Relaxed point defects in MnPt (P4/mmm)

Each is one defect in a periodic cell, named by the atoms that it adds and removes. Nearby atoms may have rearranged, and its site needn't be the most stable one. Unless it was free, the lattice is the bulk crystal's, which may come from another functional.

One Mn vacancy (Mn23Pt24, net moment 5 μB), relaxed in r2SCAN:
47
Lattice="0 5.6679 -7.3178 -8.5019 -2.834 3.6589 2.834 8.5019 3.6589" pbc="T T T"
Pt -1.407 4.263 -5.474
Pt -1.408 7.07 -5.47
Mn -5.744 2.835 -3.658
Mn -2.822 2.835 -3.658
Mn 0 2.834 -3.659
Mn -5.68 5.649 -3.654
Mn -0.003 5.663 -3.654
Mn -0.006 8.505 -3.658
Mn -2.835 5.664 -3.649
Pt -7.098 1.428 -1.816
Pt -4.251 1.417 -1.829
Pt -7.098 4.235 -1.812
Pt -4.25 4.238 -1.83
Pt -1.409 4.247 -1.811
Pt -4.257 7.086 -1.823
Pt -1.419 7.088 -1.819
Pt 1.417 7.085 -1.829
Pt -1.417 9.931 -1.827
Pt 1.424 9.924 -1.847
Mn 0.002 2.747 0.007
Mn -5.67 2.824 0.004
Mn -2.819 2.812 0.002
Mn -5.679 5.664 -0.017
Mn -2.834 5.668 0
Mn 0.011 5.671 0.017
Mn -2.849 8.524 -0.002
Mn 0.002 8.512 -0.004
Mn -5.67 8.589 -0.007
Pt -4.251 -1.417 1.829
Pt -7.092 1.412 1.847
Pt -4.251 1.404 1.827
Pt -4.249 4.248 1.819
Pt -1.41 4.249 1.823
Pt 1.417 4.251 1.829
Pt -4.258 7.089 1.811
Pt -1.418 7.098 1.83
Pt 1.43 7.101 1.812
Pt 1.43 9.908 1.816
Mn -2.832 5.671 3.649
Mn -5.662 2.831 3.658
Mn -2.834 2.834 3.659
Mn -5.665 5.672 3.654
Mn 0.012 5.687 3.654
Mn -2.846 8.501 3.658
Mn 0.076 8.501 3.658
Pt -4.26 4.266 5.47
Pt -4.261 7.073 5.474
